Relaxed structures from a DFT study of the gas-phase silylation Pt(acac)2 + SiH4 → Pt(SiH3)(acac) + Hacac; Hacac: acetylacetone (enol), acac: acetylacetonate

They can include metastable forms and fragments. Learned potentials proposed many of the starting structures.

The products' complex (10 C, 18 H, 4 O, 1 Pt and 1 Si atoms, singlet), relaxed in ωB97X-D3(BJ):
34
pbc="F F F"
Pt 0.816 0.403 0.142
C -0.025 -0.881 4.287
H 0.455 -1.638 4.92
H 0.037 0.103 4.777
H -1.094 -1.122 4.175
C 0.599 -0.783 2.912
O 0.107 0.096 2.153
C 1.662 -1.662 2.584
H 1.971 -2.364 3.358
C 2.364 -1.726 1.378
C 3.479 -2.732 1.223
H 4.411 -2.2 0.98
H 3.627 -3.336 2.128
H 3.249 -3.393 0.373
O 2.191 -1.014 0.323
C -1.89 3.632 -0.778
H -1.548 4.098 0.154
H -2.985 3.68 -0.856
H -1.465 4.188 -1.631
C -1.392 2.208 -0.853
O -0.513 1.91 -0.013
C -1.978 1.392 -1.883
H -2.594 1.96 -2.582
C -2.039 0.028 -2.066
C -2.877 -0.552 -3.168
H -2.22 -1.112 -3.851
H -3.42 0.218 -3.729
H -3.593 -1.271 -2.739
O -1.465 -0.917 -1.354
Si 1.575 0.763 -1.993
H 1.197 2.121 -2.504
H 3.06 0.666 -2.097
H 1.021 -0.203 -2.995
H -0.722 -0.558 -0.777

An intermediate (10 C, 18 H, 4 O, 1 Pt and 1 Si atoms, singlet), relaxed in ωB97X-D3(BJ):
34
pbc="F F F"
Pt 0.735 0.608 -0.733
C -0.556 -0.045 3.408
H -0.161 -0.711 4.186
H -0.548 0.99 3.784
H -1.6 -0.306 3.183
C 0.252 -0.094 2.132
O -0.261 0.5 1.146
C 1.498 -0.772 2.142
H 1.784 -1.245 3.081
C 2.402 -0.911 1.088
C 3.674 -1.694 1.299
H 4.535 -1.046 1.078
H 3.758 -2.084 2.321
H 3.699 -2.53 0.583
O 2.309 -0.439 -0.105
C -2.092 -2.69 -1.727
H -1.595 -3.165 -2.589
H -3.174 -2.656 -1.913
H -1.882 -3.311 -0.845
C -1.488 -1.318 -1.521
O -0.298 -1.299 -1.123
C -2.293 -0.179 -1.807
H -3.312 -0.38 -2.137
C -1.935 1.165 -1.736
C -2.949 2.22 -2.107
H -3.906 1.786 -2.424
H -2.541 2.843 -2.918
H -3.113 2.877 -1.239
O -0.807 1.683 -1.389
Si 1.912 2.541 -0.339
H 3.34 2.402 -0.73
H 1.424 0.74 -2.103
H 1.32 3.69 -1.071
H 1.869 2.831 1.123
